Relaxed structures: P6/mmm ThNi2(10-10) on Fm-3m Cu(111)

6 cells of ThNi2(10-10) on 16 of Cu(111), with [2-42-3] along [2-1-1]; the film is strained by −0.6% and −3.2% in the plane and +2.8% along its normal. The learned potential PET-MAD placed the film on the substrate, for up to three pairs of terminations. DFT then relaxed up to 6 Å on each side of the interface, with the rest of the substrate held and the rest of the film rigid, and the same atoms of each slab alone.

The interface (96 Cu, 48 Ni and 24 Th atoms), relaxed in r2SCAN+rVV10:
168
Lattice="-7.5718 4.3716 0 -8.8338 -6.5574 0 0 0 38.4" pbc="T T F"
Cu -11.357 -3.648 7.143
Cu -8.833 -3.648 7.143
Cu -6.309 -3.648 7.143
Cu -15.143 -1.462 7.143
Cu -12.619 -1.462 7.143
Cu -10.095 -1.462 7.143
Cu -7.571 -1.462 7.143
Cu -5.047 -1.462 7.143
Cu -2.523 -1.462 7.143
Cu -11.357 0.724 7.143
Cu -8.833 0.724 7.143
Cu -6.309 0.724 7.143
Cu -3.785 0.724 7.143
Cu -1.261 0.724 7.143
Cu -7.571 2.909 7.143
Cu -5.047 2.909 7.143
Cu -8.834 -5.106 9.17
Cu -12.62 -2.92 9.17
Cu -10.096 -2.92 9.17
Cu -7.572 -2.92 9.17
Cu -5.048 -2.92 9.17
Cu -13.882 -0.734 9.17
Cu -11.358 -0.734 9.17
Cu -8.834 -0.734 9.17
Cu -6.31 -0.734 9.17
Cu -3.786 -0.734 9.17
Cu -1.262 -0.734 9.17
Cu -10.096 1.452 9.17
Cu -7.572 1.452 9.17
Cu -5.048 1.452 9.17
Cu -2.524 1.452 9.17
Cu -6.31 3.638 9.17
Cu -12.615 -4.369 11.203
Cu -10.091 -4.369 11.203
Cu -7.567 -4.369 11.203
Cu -16.401 -2.184 11.203
Cu -13.877 -2.184 11.203
Cu -11.353 -2.184 11.203
Cu -8.829 -2.184 11.203
Cu -6.305 -2.184 11.203
Cu -3.781 -2.184 11.203
Cu -12.615 0.002 11.203
Cu -10.091 0.002 11.203
Cu -7.567 0.002 11.203
Cu -5.043 0.002 11.203
Cu -2.519 0.002 11.203
Cu -8.829 2.188 11.203
Cu -6.305 2.188 11.203
Cu -8.828 -3.646 13.243
Cu -10.091 -1.458 13.241
Cu -7.557 -1.461 13.238
Cu -11.342 0.725 13.246
Cu -8.821 0.734 13.239
Cu -10.097 -5.819 13.26
Cu -6.297 -3.653 13.25
Cu -13.883 -3.641 13.264
Cu -11.364 -3.643 13.261
Cu -15.138 -1.452 13.257
Cu -12.616 -1.463 13.259
Cu -5.031 -1.457 13.251
Cu -2.517 -1.453 13.26
Cu -6.304 0.73 13.251
Cu -3.783 0.732 13.26
Cu -7.571 2.926 13.257
Cu -8.823 -5.1 15.302
Cu -15.146 -2.905 15.315
Cu -12.631 -2.917 15.332
Cu -10.091 -2.911 15.271
Cu -7.551 -2.933 15.277
Cu -5.012 -2.93 15.276
Cu -13.878 -0.746 15.318
Cu -11.347 -0.742 15.29
Cu -8.807 -0.727 15.254
Cu -6.281 -0.745 15.281
Cu -3.765 -0.72 15.315
Cu -1.266 -0.701 15.31
Cu -10.074 1.452 15.293
Cu -7.568 1.475 15.284
Cu -5.052 1.458 15.311
Cu -2.541 1.465 15.325
Cu -10.072 -4.379 17.292
Cu -8.811 -2.165 17.269
Cu -6.254 -2.248 17.284
Cu -3.756 -2.158 17.333
Cu -12.64 -0.051 17.325
Cu -10.057 -0.027 17.319
Cu -7.542 0.037 17.279
Cu -8.856 2.229 17.342
Cu -8.849 -6.529 17.394
Cu -7.559 -4.405 17.395
Cu -13.906 -2.188 17.448
Cu -11.362 -2.193 17.361
Cu -5.02 0.011 17.354
Cu -2.518 0.073 17.447
Cu -6.326 2.208 17.354
Cu -3.835 2.194 17.426
Ni -7.442 -1.433 19.178
Ni -11.401 0.679 19.201
Ni -11.255 -3.791 19.267
Ni -8.841 -3.567 19.258
Ni -5.082 -1.426 19.32
Ni -7.601 2.922 19.331
Ni -6.347 -3.686 19.444
Ni -10.043 -1.518 19.388
Ni -2.576 -1.344 19.393
Ni -6.225 0.736 19.358
Ni -5.225 2.934 19.461
Th -8.781 0.786 20.138
Th -12.537 -1.644 20.345
Th -8.749 -5.786 20.604
Th -3.717 1.033 20.746
Ni -10.388 -3.471 21.45
Th -4.283 -2.553 21.449
Th -7.973 -2.29 21.5
Ni -5.983 -0.383 21.548
Ni -6.884 1.868 21.546
Ni -1.687 -1.085 21.682
Ni -10.243 -0.705 21.816
Ni -14.175 -3.035 21.926
Ni -6.504 -4.526 21.963
Ni -12.136 -3.509 23.128
Ni -7.94 -0.03 23.097
Ni -8.641 -4.198 23.206
Ni -3.824 -0.577 23.163
Ni -7.438 3.481 23.221
Ni -12.037 -0.136 23.261
Th -6.145 -2.324 24.396
Th -10.142 -1.959 24.396
Th -14.138 -1.595 24.396
Th -1.728 0.955 24.396
Th -5.725 1.32 24.396
Th -9.721 1.684 24.396
Ni -8.352 -3.964 25.584
Ni -12.348 -3.6 25.584
Ni -3.935 -0.686 25.584
Ni -7.932 -0.321 25.584
Ni -11.928 0.043 25.584
Ni -7.511 3.322 25.584
Ni -6.354 -4.148 26.816
Ni -10.35 -3.784 26.816
Ni -1.937 -0.87 26.816
Ni -5.933 -0.506 26.816
Ni -9.929 -0.141 26.816
Ni -5.513 3.138 26.816
Th -8.561 -5.786 27.939
Th -4.144 -2.507 27.939
Th -8.14 -2.143 27.939
Th -12.136 -1.778 27.939
Th -3.723 1.136 27.939
Th -7.72 1.5 27.939
Ni -6.342 -4.143 29.203
Ni -10.338 -3.779 29.203
Ni -1.925 -0.864 29.203
Ni -5.921 -0.5 29.203
Ni -9.918 -0.136 29.203
Ni -5.501 3.143 29.203
Ni -8.343 -3.967 30.642
Ni -12.34 -3.603 30.642
Ni -3.927 -0.688 30.642
Ni -7.923 -0.324 30.642
Ni -11.919 0.04 30.642
Ni -7.502 3.319 30.642
Th -6.132 -2.32 31.311
Th -10.129 -1.955 31.311
Th -14.125 -1.591 31.311
Th -1.715 0.959 31.311
Th -5.712 1.323 31.311
Th -9.708 1.688 31.311

The strained slab of P6/mmm ThNi2(10-10) alone (48 Ni and 24 Th atoms), relaxed in r2SCAN+rVV10:
72
Lattice="-7.5718 4.3716 0 -8.8338 -6.5574 0 0 0 25.6" pbc="T T F"
Ni -7.357 -1.263 6.552
Th -8.827 0.92 6.695
Ni -11.601 0.852 6.85
Ni -11.401 -3.421 7.024
Ni -8.941 -3.122 6.983
Ni -5.097 -1.25 7.206
Ni -5.184 2.924 7.247
Ni -2.55 -1.319 7.259
Ni -6.459 -3.488 7.374
Ni -10.321 -1.236 7.37
Ni -6.413 0.847 7.666
Ni -7.569 3.049 7.98
Th -8.708 -5.421 8.266
Th -3.607 1.082 8.5
Th -12.626 -1.716 8.592
Th -7.865 -1.858 9.007
Ni -10.352 -3.426 9.18
Th -4.063 -2.545 9.156
Ni -1.798 -0.812 9.513
Ni -5.733 2.561 9.529
Ni -9.942 -0.224 9.558
Ni -8.024 1.393 9.564
Ni -6.52 -4.201 9.808
Ni -5.883 -0.069 9.787
Ni -8.658 -4.061 10.908
Ni -12.352 -3.616 10.859
Ni -7.458 3.478 10.864
Ni -3.802 -0.523 10.987
Ni -11.979 -0.159 11.002
Ni -8.001 -0.305 11.099
Th -6.144 -2.314 12.157
Th -10.14 -1.95 12.157
Th -14.136 -1.585 12.157
Th -1.727 0.965 12.157
Th -5.723 1.329 12.157
Th -9.72 1.693 12.157
Ni -8.351 -3.955 13.345
Ni -12.347 -3.591 13.345
Ni -3.934 -0.676 13.345
Ni -7.93 -0.312 13.345
Ni -11.926 0.052 13.345
Ni -7.509 3.331 13.345
Ni -6.353 -4.139 14.577
Ni -10.349 -3.775 14.577
Ni -1.936 -0.86 14.577
Ni -5.932 -0.496 14.577
Ni -9.928 -0.132 14.577
Ni -5.511 3.147 14.577
Th -8.559 -5.776 15.7
Th -4.143 -2.498 15.7
Th -8.139 -2.133 15.7
Th -12.135 -1.769 15.7
Th -3.722 1.145 15.7
Th -7.718 1.51 15.7
Ni -6.341 -4.134 16.965
Ni -10.337 -3.769 16.965
Ni -1.924 -0.855 16.965
Ni -5.92 -0.491 16.965
Ni -9.916 -0.126 16.965
Ni -5.5 3.152 16.965
Ni -8.342 -3.958 18.404
Ni -12.338 -3.593 18.404
Ni -3.925 -0.679 18.404
Ni -7.921 -0.315 18.404
Ni -11.918 0.05 18.404
Ni -7.501 3.328 18.404
Th -6.131 -2.31 19.072
Th -10.127 -1.946 19.072
Th -14.123 -1.582 19.072
Th -1.714 0.968 19.072
Th -5.71 1.333 19.072
Th -9.706 1.697 19.072

The interface (96 Cu, 48 Ni and 24 Th atoms), relaxed in r2SCAN+rVV10:
168
Lattice="-7.5718 4.3716 0 -8.8338 -6.5574 0 0 0 38.4" pbc="T T F"
Cu -11.357 -3.648 6.7
Cu -8.833 -3.648 6.7
Cu -6.309 -3.648 6.7
Cu -15.143 -1.462 6.7
Cu -12.619 -1.462 6.7
Cu -10.095 -1.462 6.7
Cu -7.571 -1.462 6.7
Cu -5.047 -1.462 6.7
Cu -2.523 -1.462 6.7
Cu -11.357 0.724 6.7
Cu -8.833 0.724 6.7
Cu -6.309 0.724 6.7
Cu -3.785 0.724 6.7
Cu -1.261 0.724 6.7
Cu -7.571 2.909 6.7
Cu -5.047 2.909 6.7
Cu -8.834 -5.106 8.728
Cu -12.62 -2.92 8.728
Cu -10.096 -2.92 8.728
Cu -7.572 -2.92 8.728
Cu -5.048 -2.92 8.728
Cu -13.882 -0.734 8.728
Cu -11.358 -0.734 8.728
Cu -8.834 -0.734 8.728
Cu -6.31 -0.734 8.728
Cu -3.786 -0.734 8.728
Cu -1.262 -0.734 8.728
Cu -10.096 1.452 8.728
Cu -7.572 1.452 8.728
Cu -5.048 1.452 8.728
Cu -2.524 1.452 8.728
Cu -6.31 3.638 8.728
Cu -12.615 -4.369 10.76
Cu -10.091 -4.369 10.76
Cu -7.567 -4.369 10.76
Cu -16.401 -2.184 10.76
Cu -13.877 -2.184 10.76
Cu -11.353 -2.184 10.76
Cu -8.829 -2.184 10.76
Cu -6.305 -2.184 10.76
Cu -3.781 -2.184 10.76
Cu -12.615 0.002 10.76
Cu -10.091 0.002 10.76
Cu -7.567 0.002 10.76
Cu -5.043 0.002 10.76
Cu -2.519 0.002 10.76
Cu -8.829 2.188 10.76
Cu -6.305 2.188 10.76
Cu -10.086 -5.824 12.827
Cu -13.878 -3.635 12.807
Cu -11.348 -3.639 12.815
Cu -8.825 -3.646 12.821
Cu -6.3 -3.635 12.804
Cu -15.143 -1.455 12.816
Cu -12.614 -1.455 12.8
Cu -10.083 -1.459 12.818
Cu -7.565 -1.454 12.801
Cu -5.044 -1.453 12.797
Cu -2.507 -1.46 12.808
Cu -11.346 0.729 12.814
Cu -8.821 0.729 12.82
Cu -6.306 0.734 12.811
Cu -3.776 0.734 12.802
Cu -7.562 2.916 12.817
Cu -12.612 -2.91 14.845
Cu -7.544 -2.901 14.849
Cu -5.027 -2.897 14.846
Cu -3.769 -0.75 14.81
Cu -13.868 -0.707 14.828
Cu -11.352 -0.748 14.846
Cu -6.31 -0.718 14.843
Cu -5.036 1.468 14.831
Cu -11.354 -5.086 14.866
Cu -8.819 -5.1 14.897
Cu -15.132 -2.908 14.872
Cu -10.075 -2.937 14.874
Cu -8.8 -0.74 14.863
Cu -1.234 -0.731 14.864
Cu -10.065 1.441 14.865
Cu -7.559 1.466 14.886
Cu -4.987 -0.022 16.811
Cu -2.583 -0.001 16.829
Cu -12.661 -4.347 16.935
Cu -7.55 -4.321 16.911
Cu -11.365 -2.241 16.915
Cu -8.8 -2.217 16.913
Cu -3.735 -2.234 16.926
Cu -13.853 -2.064 16.87
Cu -6.275 -2.093 16.928
Cu -10.086 -0.114 16.874
Cu -12.584 0.039 16.888
Cu -6.292 2.189 16.933
Cu -10.111 -4.462 17.025
Cu -16.354 -2.197 16.98
Cu -7.573 0.048 16.996
Cu -8.832 2.235 16.975
Ni -6.241 -3.519 18.815
Ni -14.014 -3.288 18.825
Ni -1.514 -0.22 18.849
Ni -5.911 0.569 18.834
Ni -9.898 1.089 18.839
Ni -10.061 -2.9 18.854
Th -11.916 -1.014 19.74
Th -8.262 -5.071 19.8
Th -7.949 -1.331 19.791
Th -4.055 -1.668 19.852
Th -3.317 1.854 19.902
Th -7.537 2.269 19.941
Ni -6.08 -3.382 21.116
Ni -14.049 -2.623 21.06
Ni -5.672 0.211 21.132
Ni -9.692 0.584 21.098
Ni -10.066 -2.997 21.157
Ni -1.661 -0.073 21.178
Ni -8.061 -3.196 22.328
Ni -12.08 -2.797 22.331
Ni -7.694 0.389 22.333
Ni -11.665 0.779 22.33
Ni -7.18 4.128 22.335
Ni -3.678 0.067 22.35
Th -10.261 -4.834 23.519
Th -5.858 -1.571 23.517
Th -9.851 -1.203 23.512
Th -13.841 -0.828 23.5
Th -5.429 2.085 23.49
Th -9.436 2.437 23.506
Ni -8.053 -3.201 24.702
Ni -12.049 -2.837 24.702
Ni -3.636 0.077 24.702
Ni -7.632 0.441 24.702
Ni -11.628 0.806 24.702
Ni -7.211 4.085 24.702
Ni -6.053 -3.382 25.945
Ni -10.049 -3.017 25.945
Ni -14.045 -2.653 25.945
Ni -1.636 -0.103 25.945
Ni -5.632 0.261 25.945
Ni -9.628 0.626 25.945
Th -8.293 -5.02 27.096
Th -3.876 -1.742 27.096
Th -7.872 -1.377 27.096
Th -11.868 -1.013 27.096
Th -3.455 1.901 27.096
Th -7.451 2.266 27.096
Ni -6.108 -3.382 28.307
Ni -10.104 -3.018 28.307
Ni -14.1 -2.653 28.307
Ni -1.691 -0.103 28.307
Ni -5.687 0.261 28.307
Ni -9.683 0.625 28.307
Ni -8.109 -3.204 29.515
Ni -12.105 -2.839 29.515
Ni -3.692 0.075 29.515
Ni -7.689 0.439 29.515
Ni -11.685 0.804 29.515
Ni -7.268 4.082 29.515
Th -10.442 -4.833 30.694
Th -6.025 -1.555 30.694
Th -10.021 -1.19 30.694
Th -14.017 -0.826 30.694
Th -5.604 2.088 30.694
Th -9.601 2.453 30.694
Ni -8.425 -3.191 31.786
Ni -12.422 -2.827 31.786
Ni -4.008 0.088 31.786
Ni -8.005 0.452 31.786
Ni -12.001 0.816 31.786
Ni -7.584 4.095 31.786

The strained slab of P6/mmm ThNi2(10-10) alone (48 Ni and 24 Th atoms), relaxed in r2SCAN+rVV10:
72
Lattice="-7.5718 4.3716 0 -8.8338 -6.5574 0 0 0 26.88" pbc="T T F"
Ni -0.929 -0.196 6.866
Ni -5.861 -2.819 7.018
Ni -14.405 -2.639 6.977
Ni -10.086 -2.514 7.029
Ni -5.486 -0.264 7.046
Ni -9.688 0.039 7.027
Th -8.203 -5.009 8.107
Th -3.37 1.894 8.051
Th -7.303 2.203 8.113
Th -3.666 -1.771 8.162
Th -11.897 -1.031 8.158
Th -7.778 -1.395 8.328
Ni -1.625 -0.058 9.096
Ni -6.001 -3.483 9.264
Ni -10.028 -3.176 9.255
Ni -13.986 -2.723 9.293
Ni -5.504 0.371 9.291
Ni -9.56 0.687 9.274
Ni -8.021 -3.299 10.526
Ni -12 -2.914 10.521
Ni -3.492 0.121 10.522
Ni -7.538 0.51 10.526
Ni -11.571 0.785 10.522
Ni -7.221 4.067 10.494
Th -10.225 -4.873 11.683
Th -5.797 -1.572 11.729
Th -9.803 -1.216 11.724
Th -13.803 -0.863 11.7
Th -5.38 2.082 11.698
Th -9.387 2.444 11.692
Ni -8.046 -3.213 12.908
Ni -12.042 -2.848 12.908
Ni -3.629 0.066 12.908
Ni -7.625 0.43 12.908
Ni -11.621 0.795 12.908
Ni -7.204 4.073 12.908
Ni -6.046 -3.393 14.151
Ni -10.042 -3.029 14.151
Ni -14.038 -2.664 14.151
Ni -1.629 -0.114 14.151
Ni -5.625 0.25 14.151
Ni -9.621 0.614 14.151
Th -8.286 -5.031 15.302
Th -3.869 -1.753 15.302
Th -7.865 -1.388 15.302
Th -11.861 -1.024 15.302
Th -3.448 1.89 15.302
Th -7.444 2.255 15.302
Ni -6.101 -3.393 16.513
Ni -10.097 -3.029 16.513
Ni -14.093 -2.665 16.513
Ni -1.684 -0.115 16.513
Ni -5.68 0.25 16.513
Ni -9.676 0.614 16.513
Ni -8.102 -3.215 17.721
Ni -12.099 -2.851 17.721
Ni -3.685 0.064 17.721
Ni -7.682 0.428 17.721
Ni -11.678 0.792 17.721
Ni -7.261 4.071 17.721
Th -10.435 -4.845 18.9
Th -6.018 -1.566 18.9
Th -10.014 -1.202 18.9
Th -14.011 -0.837 18.9
Th -5.597 2.077 18.9
Th -9.594 2.441 18.9
Ni -8.418 -3.202 19.992
Ni -12.415 -2.838 19.992
Ni -4.002 0.076 19.992
Ni -7.998 0.441 19.992
Ni -11.994 0.805 19.992
Ni -7.577 4.084 19.992

The interface (96 Cu, 48 Ni and 24 Th atoms), relaxed in r2SCAN+rVV10:
168
Lattice="-7.5718 4.3716 0 -8.8338 -6.5574 0 0 0 38.4" pbc="T T F"
Cu -11.357 -3.648 6.602
Cu -8.833 -3.648 6.602
Cu -6.309 -3.648 6.602
Cu -15.143 -1.462 6.602
Cu -12.619 -1.462 6.602
Cu -10.095 -1.462 6.602
Cu -7.571 -1.462 6.602
Cu -5.047 -1.462 6.602
Cu -2.523 -1.462 6.602
Cu -11.357 0.724 6.602
Cu -8.833 0.724 6.602
Cu -6.309 0.724 6.602
Cu -3.785 0.724 6.602
Cu -1.261 0.724 6.602
Cu -7.571 2.909 6.602
Cu -5.047 2.909 6.602
Cu -8.834 -5.106 8.63
Cu -12.62 -2.92 8.63
Cu -10.096 -2.92 8.63
Cu -7.572 -2.92 8.63
Cu -5.048 -2.92 8.63
Cu -13.882 -0.734 8.63
Cu -11.358 -0.734 8.63
Cu -8.834 -0.734 8.63
Cu -6.31 -0.734 8.63
Cu -3.786 -0.734 8.63
Cu -1.262 -0.734 8.63
Cu -10.096 1.452 8.63
Cu -7.572 1.452 8.63
Cu -5.048 1.452 8.63
Cu -2.524 1.452 8.63
Cu -6.31 3.638 8.63
Cu -12.615 -4.369 10.662
Cu -10.091 -4.369 10.662
Cu -7.567 -4.369 10.662
Cu -16.401 -2.184 10.662
Cu -13.877 -2.184 10.662
Cu -11.353 -2.184 10.662
Cu -8.829 -2.184 10.662
Cu -6.305 -2.184 10.662
Cu -3.781 -2.184 10.662
Cu -12.615 0.002 10.662
Cu -10.091 0.002 10.662
Cu -7.567 0.002 10.662
Cu -5.043 0.002 10.662
Cu -2.519 0.002 10.662
Cu -8.829 2.188 10.662
Cu -6.305 2.188 10.662
Cu -13.877 -3.617 12.726
Cu -11.353 -3.638 12.716
Cu -8.831 -3.635 12.714
Cu -6.305 -3.622 12.706
Cu -15.146 -1.452 12.701
Cu -10.084 -1.463 12.72
Cu -2.512 -1.46 12.734
Cu -12.597 -1.448 12.697
Cu -7.57 -1.445 12.703
Cu -5.029 -1.442 12.706
Cu -11.342 0.734 12.714
Cu -8.834 0.734 12.716
Cu -6.314 0.737 12.697
Cu -3.773 0.729 12.703
Cu -1.262 0.724 12.717
Cu -7.564 2.931 12.715
Cu -11.342 -5.101 14.746
Cu -8.855 -5.096 14.736
Cu -5.034 -2.893 14.728
Cu -13.872 -0.746 14.669
Cu -6.286 -0.746 14.721
Cu -5.059 1.444 14.683
Cu -7.58 1.494 14.728
Cu -15.136 -2.875 14.809
Cu -12.607 -2.87 14.775
Cu -10.087 -2.937 14.8
Cu -7.558 -2.875 14.755
Cu -11.307 -0.728 14.763
Cu -8.841 -0.739 14.762
Cu -3.756 -0.731 14.791
Cu -1.256 -0.748 14.806
Cu -10.068 1.43 14.805
Cu -7.525 -4.38 16.632
Cu -12.659 -0.02 16.631
Cu -7.517 0.025 16.643
Cu -3.849 2.174 16.652
Cu -3.765 -2.279 16.814
Cu -5.072 -0.002 16.805
Cu -6.292 2.179 16.761
Cu -8.878 -6.489 16.864
Cu -10.136 -4.346 16.948
Cu -11.355 -2.168 16.875
Cu -8.801 -2.207 16.874
Cu -2.54 0.03 16.857
Cu -6.265 -2.209 17.022
Cu -10.026 -0.029 17.039
Cu -8.852 2.164 16.987
Cu -13.905 -2.173 17.071
Ni -10.067 -2.148 19.04
Ni -1.494 0.602 19.021
Th -8.195 -4.249 19.31
Th -12.217 -3.856 19.324
Th -3.908 -0.953 19.339
Th -7.754 -0.578 19.314
Th -12.012 -0.196 19.303
Ni -9.655 1.398 19.372
Th -7.203 3.002 19.354
Ni -6.227 -2.569 20.416
Ni -14.004 -1.887 20.451
Ni -5.333 1.035 20.601
Ni -9.032 -6.013 21.217
Ni -8.76 -2.358 21.178
Ni -11.409 -2.093 21.206
Ni -2.803 0.798 21.154
Ni -3.858 -2.807 21.307
Ni -7.772 1.244 21.31
Th -6.28 -4.42 22.679
Th -1.834 -1.193 22.703
Th -5.849 -0.793 22.705
Th -9.825 -0.359 22.685
Th -5.39 2.892 22.72
Th -10.243 -4.052 22.842
Ni -3.644 0.85 23.523
Ni -8.47 -6.09 23.644
Ni -8.04 -2.404 23.592
Ni -12.036 -1.999 23.628
Ni -4.045 -2.792 23.723
Ni -7.634 1.229 23.73
Ni -6.049 -2.596 25.017
Ni -10.045 -2.232 25.017
Ni -14.041 -1.868 25.017
Ni -1.632 0.682 25.017
Ni -5.628 1.047 25.017
Ni -9.624 1.411 25.017
Th -8.261 -4.236 26.205
Th -12.257 -3.872 26.205
Th -3.844 -0.958 26.205
Th -7.84 -0.593 26.205
Th -11.836 -0.229 26.205
Th -7.419 3.05 26.205
Ni -6.061 -2.599 27.361
Ni -10.057 -2.235 27.361
Ni -14.053 -1.87 27.361
Ni -1.644 0.68 27.361
Ni -5.64 1.044 27.361
Ni -9.637 1.408 27.361
Ni -8.48 -6.059 28.533
Ni -4.064 -2.78 28.533
Ni -8.06 -2.416 28.533
Ni -12.056 -2.052 28.533
Ni -3.643 0.862 28.533
Ni -7.639 1.227 28.533
Th -6.271 -4.422 29.827
Th -10.267 -4.058 29.827
Th -1.854 -1.143 29.827
Th -5.85 -0.779 29.827
Th -9.847 -0.415 29.827
Th -5.43 2.864 29.827
Ni -8.482 -6.064 30.875
Ni -4.065 -2.785 30.875
Ni -8.061 -2.421 30.875
Ni -12.057 -2.057 30.875
Ni -3.644 0.858 30.875
Ni -7.64 1.222 30.875
Ni -6.064 -2.602 31.89
Ni -10.06 -2.238 31.89
Ni -14.056 -1.873 31.89
Ni -1.647 0.677 31.89
Ni -5.643 1.041 31.89
Ni -9.639 1.405 31.89

The strained slab of P6/mmm ThNi2(10-10) alone (48 Ni and 24 Th atoms), relaxed in r2SCAN+rVV10:
72
Lattice="-7.5718 4.3716 0 -8.8338 -6.5574 0 0 0 25.92" pbc="T T F"
Th -8.26 -4.24 6.645
Th -12.256 -3.876 6.645
Th -3.844 -0.961 6.646
Th -7.84 -0.597 6.646
Th -11.836 -0.233 6.646
Th -7.419 3.046 6.646
Ni -6.052 -2.601 7.184
Ni -10.048 -2.237 7.184
Ni -14.045 -1.873 7.186
Ni -1.635 0.678 7.183
Ni -5.631 1.042 7.184
Ni -9.628 1.406 7.185
Ni -8.473 -6.061 8.716
Ni -4.056 -2.782 8.716
Ni -8.052 -2.418 8.716
Ni -12.047 -2.054 8.716
Ni -3.634 0.861 8.716
Ni -7.63 1.225 8.716
Th -6.259 -4.423 9.966
Th -10.255 -4.058 9.965
Th -1.842 -1.144 9.966
Th -5.838 -0.78 9.966
Th -9.834 -0.415 9.966
Th -5.417 2.864 9.965
Ni -8.461 -6.063 11.13
Ni -4.044 -2.784 11.13
Ni -8.041 -2.42 11.13
Ni -12.037 -2.056 11.131
Ni -3.624 0.859 11.13
Ni -7.62 1.223 11.131
Ni -6.042 -2.602 12.387
Ni -10.038 -2.237 12.387
Ni -14.034 -1.873 12.387
Ni -1.625 0.677 12.387
Ni -5.621 1.041 12.387
Ni -9.618 1.406 12.387
Th -8.254 -4.241 13.575
Th -12.25 -3.877 13.575
Th -3.837 -0.963 13.575
Th -7.833 -0.598 13.575
Th -11.829 -0.234 13.575
Th -7.412 3.045 13.575
Ni -6.054 -2.604 14.731
Ni -10.051 -2.24 14.731
Ni -14.047 -1.875 14.731
Ni -1.637 0.674 14.731
Ni -5.634 1.039 14.731
Ni -9.63 1.403 14.731
Ni -8.474 -6.064 15.903
Ni -4.057 -2.786 15.903
Ni -8.053 -2.421 15.903
Ni -12.049 -2.057 15.903
Ni -3.636 0.857 15.903
Ni -7.632 1.222 15.903
Th -6.264 -4.427 17.197
Th -10.26 -4.063 17.197
Th -1.847 -1.149 17.197
Th -5.843 -0.784 17.197
Th -9.84 -0.42 17.197
Th -5.423 2.859 17.197
Ni -8.475 -6.069 18.245
Ni -4.058 -2.79 18.245
Ni -8.054 -2.426 18.245
Ni -12.05 -2.062 18.245
Ni -3.637 0.853 18.245
Ni -7.634 1.217 18.245
Ni -6.057 -2.607 19.26
Ni -10.053 -2.243 19.26
Ni -14.05 -1.879 19.26
Ni -1.64 0.672 19.26
Ni -5.637 1.036 19.26
Ni -9.633 1.4 19.26
